Relaxed structures: P-3m1 SnS2(0001) on P21/m V2O5(001)

2 cells of SnS2(0001) on 1 of V2O5(001), with [11-20] along [010]; the film is strained by −1.5% and −3.1% in the plane and +2.8% along its normal. The learned potential PET-MAD placed the film on the substrate, for up to three pairs of terminations. DFT then relaxed up to 6 Å on each side of the interface, with the rest of the substrate held and the rest of the film rigid, and the same atoms of each slab alone.

The interface (30 O, 16 S, 8 Sn and 12 V atoms), relaxed in r2SCAN+rVV10:
66
Lattice="3.549 0 0 0 6.2482 0 0 0 57.6" pbc="T T F"
O 2.665 1.88 6.515
O 2.66 5.883 7.897
V 2.663 1.484 8.019
O 0.885 1.509 8.631
O 2.659 3.382 8.761
V 2.659 4.907 9.317
O 0.885 5.21 9.778
O 2.659 0.82 10.26
V 0.884 1.134 10.705
O 0.885 2.663 11.234
O 2.659 4.529 11.406
V 0.884 4.567 12.01
O 0.887 0.152 12.136
O 2.662 1.953 13.507
O 0.887 4.147 13.517
O 2.662 5.948 14.888
V 2.662 1.554 15.032
O 0.887 1.559 15.632
O 2.662 3.425 15.786
V 2.662 4.974 16.318
O 0.887 5.287 16.789
O 2.662 0.85 17.232
V 0.887 1.163 17.703
O 0.887 2.712 18.234
O 2.662 4.577 18.389
V 0.887 4.583 18.989
O 0.887 0.189 19.133
O 2.662 1.99 20.503
O 0.887 4.184 20.514
O 2.662 6.009 21.887
V 2.662 1.611 22.017
O 0.887 1.629 22.619
O 2.662 3.498 22.777
V 2.662 5.035 23.308
O 0.888 5.353 23.779
O 2.662 0.938 24.234
V 0.887 1.245 24.7
O 0.887 2.779 25.242
O 2.663 4.656 25.384
V 0.889 4.68 25.982
O 0.887 0.283 26.133
O 0.89 4.259 27.485
S 0.899 0.06 29.886
S 2.674 3.158 29.886
Sn 2.674 1.095 31.389
Sn 0.899 4.216 31.36
S 0.899 2.143 32.876
S 2.674 5.256 32.862
S 2.677 1.064 35.992
S 0.902 4.188 35.992
Sn 0.901 2.105 37.49
Sn 2.676 5.229 37.49
S 0.901 0.025 38.985
S 2.675 3.149 38.985
S 2.677 1.064 42.085
S 0.902 4.188 42.085
Sn 0.901 2.105 43.583
Sn 2.676 5.229 43.583
S 0.901 0.025 45.078
S 2.675 3.149 45.078
S 2.679 1.084 48.13
S 0.905 4.208 48.13
Sn 0.906 2.126 49.626
Sn 2.681 5.25 49.626
S 0.905 0.046 51.12
S 2.679 3.171 51.12

The strained slab of P-3m1 SnS2(0001) alone (16 S and 8 Sn atoms), relaxed in r2SCAN+rVV10:
24
Lattice="3.549 0 0 0 6.2482 0 0 0 34.56" pbc="T T F"
S 0.905 0.056 6.677
S 2.679 3.18 6.678
Sn 2.682 1.099 8.171
Sn 0.907 4.224 8.171
S 0.907 2.14 9.668
S 2.681 5.264 9.668
S 2.679 1.071 12.756
S 0.904 4.195 12.756
Sn 0.904 2.113 14.253
Sn 2.678 5.237 14.253
S 0.903 0.032 15.748
S 2.677 3.156 15.748
S 2.679 1.071 18.848
S 0.904 4.195 18.848
Sn 0.904 2.113 20.346
Sn 2.678 5.237 20.346
S 0.903 0.032 21.841
S 2.677 3.156 21.841
S 2.682 1.092 24.893
S 0.907 4.216 24.893
Sn 0.908 2.133 26.389
Sn 2.683 5.257 26.389
S 0.907 0.054 27.883
S 2.681 3.178 27.883
